Relaxed structures from a DFT study of a neutral N atom on Si's site in clean Si(001)-2×1

They can include metastable forms and reference structures, such as a clean host or a free molecule. Learned potentials proposed many of the starting structures, and made any amorphous part.

A slab (H32NSi223, net moment 1 μB), relaxed in r2SCAN+rVV10 with the first 64 atoms held:
256
Lattice="15.3748 0 0 0 15.3748 0 0 0 32.5" pbc="T T F"
H 1.133 1.922 6
H 2.711 1.922 6
H 4.977 1.922 6
H 6.554 1.922 6
H 8.82 1.922 6
H 10.398 1.922 6
H 12.664 1.922 6
H 14.242 1.922 6
H 1.133 5.766 6
H 2.711 5.766 6
H 4.977 5.766 6
H 6.554 5.766 6
H 8.82 5.766 6
H 10.398 5.766 6
H 12.664 5.766 6
H 14.242 5.766 6
H 1.133 9.609 6
H 2.711 9.609 6
H 4.977 9.609 6
H 6.554 9.609 6
H 8.82 9.609 6
H 10.398 9.609 6
H 12.664 9.609 6
H 14.242 9.609 6
H 1.133 13.453 6
H 2.711 13.453 6
H 4.977 13.453 6
H 6.554 13.453 6
H 8.82 13.453 6
H 10.398 13.453 6
H 12.664 13.453 6
H 14.242 13.453 6
Si 0 1.922 6.968
Si 3.844 1.922 6.968
Si 7.687 1.922 6.968
Si 11.531 1.922 6.968
Si 0 5.766 6.968
Si 3.844 5.766 6.968
Si 7.687 5.766 6.968
Si 11.531 5.766 6.968
Si 0 9.609 6.968
Si 3.844 9.609 6.968
Si 7.687 9.609 6.968
Si 11.531 9.609 6.968
Si 0 13.453 6.968
Si 3.844 13.453 6.968
Si 7.687 13.453 6.968
Si 11.531 13.453 6.968
Si 0 0 8.327
Si 3.844 0 8.327
Si 7.687 0 8.327
Si 11.531 0 8.327
Si 0 3.844 8.327
Si 3.844 3.844 8.327
Si 7.687 3.844 8.327
Si 11.531 3.844 8.327
Si 0 7.687 8.327
Si 3.844 7.687 8.327
Si 7.687 7.687 8.327
Si 11.531 7.687 8.327
Si 0 11.531 8.327
Si 3.844 11.531 8.327
Si 7.687 11.531 8.327
Si 11.531 11.531 8.327
Si 1.921 0 9.68
Si 5.765 0 9.688
Si 9.61 0 9.68
Si 13.454 0.001 9.687
Si 1.92 3.843 9.681
Si 5.765 3.843 9.688
Si 9.609 3.843 9.68
Si 13.453 3.844 9.687
Si 1.921 7.686 9.681
Si 5.766 7.687 9.688
Si 9.61 7.687 9.68
Si 13.454 7.687 9.688
Si 1.92 11.532 9.682
Si 5.765 11.532 9.688
Si 9.61 11.532 9.681
Si 13.454 11.532 9.689
Si 1.919 1.921 11.036
Si 5.765 1.921 11.05
Si 9.611 1.921 11.035
Si 13.453 1.923 11.048
Si 1.919 5.764 11.037
Si 5.765 5.764 11.05
Si 9.611 5.765 11.036
Si 13.455 5.765 11.05
Si 1.919 9.608 11.036
Si 5.765 9.609 11.049
Si 9.611 9.609 11.034
Si 13.455 9.609 11.048
Si 1.916 13.454 11.037
Si 9.612 13.454 11.037
Si 13.457 13.456 11.05
Si 5.765 13.454 11.05
Si 0.005 1.921 12.404
Si 3.833 1.921 12.399
Si 7.697 1.921 12.399
Si 11.525 1.922 12.4
Si 0.007 5.763 12.406
Si 3.833 5.763 12.4
Si 7.697 5.764 12.4
Si 11.526 5.763 12.401
Si 0.007 9.608 12.405
Si 3.834 9.609 12.399
Si 7.697 9.609 12.398
Si 11.526 9.609 12.399
Si 0.006 13.46 12.412
Si 3.83 13.454 12.398
Si 7.697 13.456 12.4
Si 11.529 13.455 12.401
Si 0.003 0.01 13.778
Si 3.82 0 13.757
Si 7.698 0.002 13.762
Si 11.521 0.002 13.76
Si 0.015 3.839 13.766
Si 3.833 3.841 13.76
Si 7.707 3.841 13.757
Si 11.527 3.841 13.761
Si 0.007 7.684 13.766
Si 3.824 7.686 13.755
Si 7.699 7.687 13.757
Si 11.519 7.686 13.757
Si 0.012 11.532 13.762
Si 3.829 11.532 13.755
Si 7.707 11.533 13.754
Si 11.53 11.532 13.756
Si 5.754 0.001 15.084
Si 9.613 -0.001 15.143
Si 13.44 0.006 15.115
Si 1.927 3.84 15.15
Si 5.772 3.838 15.086
Si 9.618 3.839 15.143
Si 13.458 3.836 15.102
Si 1.918 7.685 15.148
Si 5.759 7.686 15.082
Si 9.61 7.686 15.14
Si 13.445 7.681 15.101
Si 1.921 11.534 15.144
Si 5.768 11.536 15.077
Si 9.622 11.536 15.135
Si 13.457 11.526 15.103
Si 1.918 0.015 15.157
Si 5.762 1.917 16.436
Si 5.77 5.763 16.426
Si 13.453 5.756 16.449
Si 5.759 9.614 16.419
Si 5.761 13.455 16.428
Si 1.937 1.935 16.543
Si 9.622 1.917 16.515
Si 13.447 1.929 16.475
Si 1.924 5.761 16.518
Si 9.616 5.763 16.508
Si 1.914 9.611 16.512
Si 9.62 9.615 16.498
Si 13.453 9.6 16.454
Si 13.441 13.448 16.452
Si 1.908 13.46 16.51
Si 9.615 13.452 16.512
Si 7.653 1.896 17.812
Si 3.893 5.765 17.828
Si 7.653 5.762 17.818
Si 11.567 5.75 17.845
Si 15.339 5.759 17.841
Si 3.88 9.628 17.818
Si 7.652 9.626 17.794
Si 11.565 9.601 17.846
Si 15.326 13.446 17.843
Si 3.873 13.477 17.815
Si 7.649 13.456 17.818
Si 11.557 1.929 17.879
Si 15.345 1.923 17.858
Si 3.908 1.956 17.872
Si 15.337 9.596 17.852
Si 11.561 13.442 17.857
Si 7.617 3.816 19.149
Si 7.666 7.709 19.139
Si 3.936 0.01 19.194
Si 15.314 3.85 19.213
Si 3.935 3.89 19.25
Si 3.918 7.698 19.157
Si 11.618 7.67 19.197
Si 15.349 7.668 19.216
Si 7.588 11.535 19.165
Si 11.542 11.511 19.22
Si 15.268 11.522 19.203
Si 3.846 11.561 19.164
Si 7.662 15.363 19.191
Si 11.609 15.363 19.22
Si 15.342 15.364 19.206
Si 11.542 3.858 19.251
Si 1.961 0.004 20.431
Si 9.63 7.632 20.408
Si 1.976 7.683 20.435
Si 1.873 11.547 20.424
Si 9.535 11.485 20.436
Si 9.521 3.799 20.47
Si 1.925 3.874 20.451
Si 9.631 15.324 20.457
Si 5.803 7.739 20.586
Si 5.704 11.589 20.614
Si 5.809 0.019 20.664
Si 13.437 3.832 20.68
Si 5.847 3.897 20.714
Si 13.479 7.663 20.68
Si 13.405 11.497 20.696
Si 13.487 15.353 20.688
Si 1.899 9.62 21.74
Si 1.958 1.933 21.752
Si 9.615 1.868 21.79
Si 9.41 5.731 21.776
Si 2.042 5.783 21.809
Si 9.551 9.541 21.762
Si 9.584 13.392 21.785
Si 1.917 13.462 21.773
Si 6.137 5.903 22.031
Si 5.696 9.665 21.966
Si 5.815 1.934 22.073
Si 13.483 1.909 22.079
Si 13.434 5.744 22.082
Si 13.417 9.563 22.104
Si 13.444 13.422 22.091
Si 5.763 13.471 22.068
N 7.852 6.194 22.673
Si 3.772 1.843 23.282
Si 11.443 1.769 23.292
Si 0.158 2.034 23.3
Si 7.825 1.982 23.344
Si 0.151 5.659 23.32
Si 11.307 5.765 23.256
Si 3.986 5.918 23.328
Si 11.343 9.415 23.317
Si 3.715 9.542 23.264
Si 0.109 9.691 23.308
Si 7.656 9.715 23.255
Si 0.108 13.339 23.33
Si 7.776 13.292 23.335
Si 11.403 13.482 23.325
Si 3.736 13.59 23.314
Si 8.46 7.577 23.583
Si 2.985 3.914 24.017
Si 1.044 7.674 24.043
Si 10.491 11.453 24.049
Si 2.847 11.562 24.037
Si 8.708 15.317 24.032
Si 1.016 15.37 24.042
Si 10.543 3.749 24.113
Si 10.569 7.548 24.644
Si 0.751 3.852 24.746
Si 3.284 7.723 24.738
Si 10.918 15.324 24.747
Si 3.239 0.037 24.761
Si 8.306 3.847 24.766
Si 8.264 11.447 24.773
Si 0.629 11.513 24.767

A slab (H32NSi223, net moment 1 μB), relaxed in r2SCAN+rVV10 with the first 64 atoms held:
256
Lattice="15.3748 0 0 0 15.3748 0 0 0 32.5" pbc="T T F"
H 1.133 1.922 6
H 2.711 1.922 6
H 4.977 1.922 6
H 6.554 1.922 6
H 8.82 1.922 6
H 10.398 1.922 6
H 12.664 1.922 6
H 14.242 1.922 6
H 1.133 5.766 6
H 2.711 5.766 6
H 4.977 5.766 6
H 6.554 5.766 6
H 8.82 5.766 6
H 10.398 5.766 6
H 12.664 5.766 6
H 14.242 5.766 6
H 1.133 9.609 6
H 2.711 9.609 6
H 4.977 9.609 6
H 6.554 9.609 6
H 8.82 9.609 6
H 10.398 9.609 6
H 12.664 9.609 6
H 14.242 9.609 6
H 1.133 13.453 6
H 2.711 13.453 6
H 4.977 13.453 6
H 6.554 13.453 6
H 8.82 13.453 6
H 10.398 13.453 6
H 12.664 13.453 6
H 14.242 13.453 6
Si 0 1.922 6.968
Si 3.844 1.922 6.968
Si 7.687 1.922 6.968
Si 11.531 1.922 6.968
Si 0 5.766 6.968
Si 3.844 5.766 6.968
Si 7.687 5.766 6.968
Si 11.531 5.766 6.968
Si 0 9.609 6.968
Si 3.844 9.609 6.968
Si 7.687 9.609 6.968
Si 11.531 9.609 6.968
Si 0 13.453 6.968
Si 3.844 13.453 6.968
Si 7.687 13.453 6.968
Si 11.531 13.453 6.968
Si 0 0 8.327
Si 3.844 0 8.327
Si 7.687 0 8.327
Si 11.531 0 8.327
Si 0 3.844 8.327
Si 3.844 3.844 8.327
Si 7.687 3.844 8.327
Si 11.531 3.844 8.327
Si 0 7.687 8.327
Si 3.844 7.687 8.327
Si 7.687 7.687 8.327
Si 11.531 7.687 8.327
Si 0 11.531 8.327
Si 3.844 11.531 8.327
Si 7.687 11.531 8.327
Si 11.531 11.531 8.327
Si 1.922 -0.001 9.68
Si 5.766 -0.001 9.689
Si 9.609 -0.001 9.679
Si 1.921 3.843 9.679
Si 5.765 3.843 9.688
Si 9.609 3.843 9.679
Si 13.453 3.843 9.688
Si 1.922 7.688 9.679
Si 5.766 7.688 9.688
Si 9.61 7.688 9.679
Si 13.453 7.688 9.688
Si 1.922 11.532 9.679
Si 5.765 11.532 9.689
Si 9.609 11.532 9.68
Si 13.453 11.535 9.69
Si 13.453 15.371 9.69
Si 1.921 1.921 11.033
Si 5.766 1.92 11.05
Si 9.61 1.921 11.033
Si 13.453 1.919 11.048
Si 1.921 5.765 11.033
Si 5.766 5.766 11.049
Si 9.61 5.766 11.033
Si 13.453 5.766 11.049
Si 1.921 9.611 11.033
Si 5.766 9.611 11.05
Si 9.61 9.611 11.033
Si 13.453 9.612 11.048
Si 1.923 13.453 11.036
Si 9.608 13.453 11.036
Si 5.766 13.453 11.054
Si 13.453 13.453 11.063
Si 0.008 1.919 12.398
Si 3.834 1.92 12.399
Si 7.698 1.919 12.399
Si 11.523 1.919 12.398
Si 0.009 5.766 12.4
Si 3.834 5.765 12.398
Si 7.697 5.766 12.398
Si 11.522 5.765 12.4
Si 0.008 9.612 12.398
Si 3.833 9.612 12.399
Si 7.697 9.611 12.399
Si 11.523 9.612 12.398
Si 0.017 13.454 12.411
Si 3.834 13.452 12.405
Si 7.698 13.454 12.405
Si 11.514 13.452 12.411
Si 0.016 0.005 13.769
Si 3.824 0.001 13.763
Si 7.7 0.002 13.765
Si 11.508 0.004 13.766
Si 0.015 3.84 13.753
Si 3.832 3.843 13.756
Si 7.708 3.842 13.754
Si 11.523 3.84 13.754
Si 0.008 7.691 13.754
Si 3.824 7.689 13.754
Si 7.699 7.688 13.756
Si 11.516 7.691 13.754
Si 0.023 11.527 13.766
Si 3.832 11.529 13.765
Si 7.707 11.53 13.763
Si 11.515 11.526 13.769
Si 5.76 0.001 15.09
Si 1.922 3.84 15.141
Si 5.772 3.842 15.079
Si 9.617 3.839 15.141
Si 13.458 3.84 15.085
Si 1.914 7.692 15.141
Si 5.76 7.69 15.08
Si 9.609 7.691 15.141
Si 13.448 7.691 15.085
Si 5.772 11.53 15.09
Si 13.458 11.536 15.089
Si 13.448 15.37 15.089
Si 1.925 0.011 15.165
Si 9.601 0.008 15.163
Si 1.93 11.523 15.163
Si 9.606 11.52 15.165
Si 5.766 1.926 16.435
Si 13.454 1.916 16.429
Si 5.766 5.766 16.418
Si 13.453 5.766 16.425
Si 5.766 9.605 16.435
Si 13.451 9.615 16.429
Si 5.766 13.453 16.432
Si 13.453 13.453 16.444
Si 1.936 1.941 16.542
Si 9.601 1.937 16.538
Si 1.906 5.766 16.498
Si 9.625 5.765 16.498
Si 1.93 9.594 16.538
Si 9.595 9.59 16.542
Si 1.912 13.454 16.523
Si 9.62 13.452 16.523
Si 11.581 1.915 17.835
Si 15.329 1.915 17.834
Si 3.873 5.766 17.797
Si 7.658 5.765 17.797
Si 11.579 5.766 17.828
Si 15.327 5.766 17.828
Si 11.577 9.616 17.834
Si 15.325 9.616 17.834
Si 3.881 13.455 17.822
Si 7.65 13.45 17.822
Si 7.622 1.937 17.858
Si 3.915 1.951 17.866
Si 3.91 9.595 17.857
Si 7.616 9.58 17.867
Si 11.581 13.45 17.854
Si 15.325 13.456 17.854
Si 3.924 0.003 19.18
Si 11.626 0.003 19.21
Si 15.333 0.007 19.214
Si 11.59 3.84 19.18
Si 15.28 3.839 19.179
Si 3.908 3.907 19.223
Si 7.589 3.895 19.204
Si 3.942 7.637 19.203
Si 7.623 7.623 19.223
Si 11.626 7.693 19.18
Si 15.315 7.692 19.179
Si 3.87 11.536 19.183
Si 7.607 11.528 19.18
Si 11.573 11.524 19.214
Si 15.279 11.528 19.21
Si 7.661 15.369 19.183
Si 1.957 0.007 20.43
Si 1.889 3.835 20.39
Si 9.591 3.819 20.377
Si 1.94 7.713 20.375
Si 9.642 7.696 20.391
Si 1.889 11.547 20.43
Si 9.574 11.524 20.43
Si 9.642 15.359 20.43
Si 5.796 0.03 20.629
Si 5.735 11.501 20.629
Si 13.484 0.017 20.712
Si 13.43 3.847 20.679
Si 13.476 7.684 20.679
Si 13.422 11.514 20.712
Si 5.753 4.092 20.754
Si 5.777 7.439 20.753
Si 9.605 1.917 21.736
Si 1.985 5.779 21.652
Si 9.547 5.753 21.654
Si 1.926 9.614 21.736
Si 1.953 1.935 21.755
Si 9.578 9.596 21.754
Si 9.605 13.441 21.767
Si 1.926 13.465 21.767
N 5.764 5.766 21.853
Si 5.778 1.999 22.014
Si 5.754 9.532 22.013
Si 13.461 1.957 22.122
Si 13.453 5.766 22.079
Si 13.445 9.575 22.122
Si 5.766 13.453 22.052
Si 13.453 13.453 22.096
Si 7.507 5.676 22.93
Si 4.026 5.853 22.927
Si 0.201 5.68 23.246
Si 11.331 5.852 23.248
Si 3.796 1.768 23.266
Si 11.376 1.85 23.321
Si 7.778 2.03 23.25
Si 0.172 2.072 23.325
Si 3.753 9.499 23.25
Si 11.358 9.459 23.325
Si 0.155 9.682 23.322
Si 7.736 9.762 23.265
Si 0.123 13.361 23.32
Si 7.789 13.357 23.297
Si 3.742 13.548 23.296
Si 11.408 13.545 23.32
Si 3.085 3.88 23.828
Si 8.447 7.65 23.829
Si 1.021 0.02 24.037
Si 8.649 0.018 24.039
Si 10.377 3.874 23.978
Si 1.154 7.658 23.978
Si 2.883 11.512 24.038
Si 10.509 11.512 24.036
Si 8.072 3.959 24.585
Si 3.46 7.57 24.583
Si 10.865 0.009 24.742
Si 0.886 3.919 24.701
Si 10.646 7.613 24.702
Si 0.667 11.523 24.743
Si 8.281 11.536 24.756
Si 3.249 15.368 24.756

A slab (H32NSi223, net moment 1 μB), relaxed in r2SCAN+rVV10 with the first 64 atoms held:
256
Lattice="15.3748 0 0 0 15.3748 0 0 0 32.5" pbc="T T F"
H 1.133 1.922 6
H 2.711 1.922 6
H 4.977 1.922 6
H 6.554 1.922 6
H 8.82 1.922 6
H 10.398 1.922 6
H 12.664 1.922 6
H 14.242 1.922 6
H 1.133 5.766 6
H 2.711 5.766 6
H 4.977 5.766 6
H 6.554 5.766 6
H 8.82 5.766 6
H 10.398 5.766 6
H 12.664 5.766 6
H 14.242 5.766 6
H 1.133 9.609 6
H 2.711 9.609 6
H 4.977 9.609 6
H 6.554 9.609 6
H 8.82 9.609 6
H 10.398 9.609 6
H 12.664 9.609 6
H 14.242 9.609 6
H 1.133 13.453 6
H 2.711 13.453 6
H 4.977 13.453 6
H 6.554 13.453 6
H 8.82 13.453 6
H 10.398 13.453 6
H 12.664 13.453 6
H 14.242 13.453 6
Si 0 1.922 6.968
Si 3.844 1.922 6.968
Si 7.687 1.922 6.968
Si 11.531 1.922 6.968
Si 0 5.766 6.968
Si 3.844 5.766 6.968
Si 7.687 5.766 6.968
Si 11.531 5.766 6.968
Si 0 9.609 6.968
Si 3.844 9.609 6.968
Si 7.687 9.609 6.968
Si 11.531 9.609 6.968
Si 0 13.453 6.968
Si 3.844 13.453 6.968
Si 7.687 13.453 6.968
Si 11.531 13.453 6.968
Si 0 0 8.327
Si 3.844 0 8.327
Si 7.687 0 8.327
Si 11.531 0 8.327
Si 0 3.844 8.327
Si 3.844 3.844 8.327
Si 7.687 3.844 8.327
Si 11.531 3.844 8.327
Si 0 7.687 8.327
Si 3.844 7.687 8.327
Si 7.687 7.687 8.327
Si 11.531 7.687 8.327
Si 0 11.531 8.327
Si 3.844 11.531 8.327
Si 7.687 11.531 8.327
Si 11.531 11.531 8.327
Si 1.922 -0.001 9.679
Si 5.765 -0.001 9.689
Si 9.609 -0.001 9.68
Si 1.922 3.843 9.679
Si 5.766 3.843 9.688
Si 9.61 3.843 9.679
Si 13.453 3.843 9.688
Si 1.921 7.688 9.679
Si 5.765 7.688 9.688
Si 9.609 7.688 9.679
Si 13.453 7.688 9.688
Si 1.922 11.532 9.68
Si 5.766 11.533 9.689
Si 9.609 11.532 9.679
Si 13.453 11.535 9.69
Si 13.453 15.371 9.69
Si 1.921 1.921 11.033
Si 5.766 1.92 11.05
Si 9.61 1.921 11.033
Si 13.453 1.919 11.048
Si 1.921 5.766 11.033
Si 5.766 5.766 11.049
Si 9.61 5.765 11.033
Si 13.453 5.766 11.049
Si 1.921 9.61 11.033
Si 5.766 9.611 11.05
Si 9.61 9.611 11.033
Si 13.453 9.612 11.048
Si 1.923 13.453 11.036
Si 9.609 13.453 11.036
Si 5.766 13.453 11.054
Si 13.453 13.453 11.063
Si 0.008 1.919 12.398
Si 3.833 1.92 12.399
Si 7.698 1.92 12.399
Si 11.523 1.919 12.398
Si 0.009 5.765 12.4
Si 3.834 5.766 12.398
Si 7.697 5.765 12.398
Si 11.522 5.766 12.4
Si 0.008 9.612 12.398
Si 3.833 9.612 12.399
Si 7.698 9.612 12.399
Si 11.523 9.612 12.398
Si 0.017 13.452 12.411
Si 3.834 13.454 12.405
Si 7.698 13.452 12.405
Si 11.514 13.454 12.411
Si 0.022 0.004 13.767
Si 3.831 0.002 13.765
Si 7.707 0.001 13.763
Si 11.514 0.006 13.769
Si 0.008 3.839 13.755
Si 3.824 3.843 13.754
Si 7.699 3.842 13.756
Si 11.516 3.841 13.754
Si 0.015 7.69 13.754
Si 3.832 7.689 13.756
Si 7.707 7.688 13.754
Si 11.523 7.692 13.755
Si 0.017 11.526 13.769
Si 3.824 11.53 13.763
Si 7.7 11.529 13.765
Si 11.508 11.527 13.767
Si 5.771 0.001 15.089
Si 1.915 3.839 15.141
Si 5.76 3.841 15.079
Si 9.609 3.84 15.141
Si 13.448 3.84 15.085
Si 1.922 7.691 15.141
Si 5.771 7.69 15.079
Si 9.617 7.692 15.141
Si 13.458 7.691 15.085
Si 5.76 11.53 15.089
Si 13.448 11.536 15.089
Si 13.458 15.369 15.089
Si 1.93 0.008 15.163
Si 9.606 0.011 15.165
Si 1.925 11.52 15.165
Si 9.601 11.523 15.163
Si 5.765 1.926 16.435
Si 13.451 1.915 16.429
Si 5.766 5.766 16.418
Si 13.453 5.766 16.426
Si 5.766 9.605 16.435
Si 13.454 9.616 16.429
Si 5.766 13.453 16.432
Si 13.453 13.453 16.445
Si 1.93 1.937 16.539
Si 9.595 1.941 16.542
Si 1.906 5.765 16.497
Si 9.625 5.766 16.497
Si 1.936 9.59 16.542
Si 9.601 9.594 16.539
Si 1.911 13.452 16.523
Si 9.62 13.454 16.523
Si 11.577 1.914 17.834
Si 15.325 1.915 17.834
Si 3.873 5.765 17.796
Si 7.658 5.766 17.796
Si 11.579 5.764 17.828
Si 15.327 5.767 17.828
Si 11.581 9.616 17.834
Si 15.329 9.617 17.834
Si 3.88 13.451 17.822
Si 7.651 13.455 17.822
Si 3.91 1.937 17.858
Si 7.615 1.95 17.866
Si 3.916 9.581 17.866
Si 7.621 9.594 17.858
Si 11.581 13.455 17.855
Si 15.325 13.45 17.854
Si 7.608 0.002 19.179
Si 11.573 0.007 19.215
Si 15.28 0.003 19.21
Si 11.625 3.837 19.18
Si 15.316 3.84 19.178
Si 3.943 3.896 19.204
Si 7.624 3.906 19.221
Si 3.907 7.625 19.221
Si 7.589 7.635 19.204
Si 11.59 7.691 19.179
Si 15.28 7.694 19.179
Si 3.923 11.529 19.18
Si 7.661 11.537 19.183
Si 11.626 11.528 19.21
Si 15.333 11.524 19.215
Si 3.87 15.369 19.183
Si 9.575 0.005 20.431
Si 1.94 3.819 20.375
Si 9.642 3.83 20.392
Si 1.889 7.701 20.391
Si 9.591 7.712 20.376
Si 1.957 11.526 20.431
Si 9.642 11.545 20.431
Si 1.889 15.361 20.43
Si 5.735 0.029 20.628
Si 5.796 11.503 20.628
Si 13.423 0.018 20.712
Si 13.476 3.847 20.678
Si 13.43 7.684 20.678
Si 13.483 11.513 20.712
Si 5.779 4.092 20.754
Si 5.751 7.439 20.754
Si 1.987 5.756 21.648
Si 9.545 5.775 21.649
Si 1.927 1.919 21.738
Si 9.605 9.612 21.738
Si 9.577 1.931 21.758
Si 1.954 9.6 21.758
Si 1.926 13.443 21.767
Si 9.604 13.463 21.767
N 5.765 5.766 21.854
Si 5.756 1.997 22.014
Si 5.776 9.534 22.014
Si 13.445 1.958 22.122
Si 13.453 5.766 22.077
Si 13.461 9.573 22.122
Si 5.766 13.453 22.051
Si 13.453 13.453 22.096
Si 4.026 5.681 22.926
Si 7.505 5.85 22.928
Si 3.756 2.031 23.248
Si 11.328 5.683 23.243
Si 0.204 5.848 23.242
Si 7.776 9.5 23.248
Si 0.155 1.845 23.325
Si 7.735 1.763 23.267
Si 11.36 2.074 23.328
Si 0.171 9.457 23.328
Si 11.377 9.686 23.324
Si 3.796 9.769 23.267
Si 3.743 13.36 23.296
Si 11.408 13.365 23.318
Si 0.123 13.54 23.319
Si 7.788 13.547 23.297
Si 8.442 3.876 23.829
Si 3.09 7.656 23.829
Si 2.885 0.021 24.037
Si 10.512 0.023 24.037
Si 1.158 3.87 23.97
Si 10.375 7.661 23.972
Si 1.02 11.508 24.038
Si 8.646 11.511 24.038
Si 3.463 3.963 24.578
Si 8.069 7.57 24.579
Si 0.668 0.004 24.742
Si 10.641 3.924 24.699
Si 0.891 7.607 24.699
Si 10.863 11.527 24.742
Si 3.248 11.541 24.759
Si 8.284 15.365 24.759
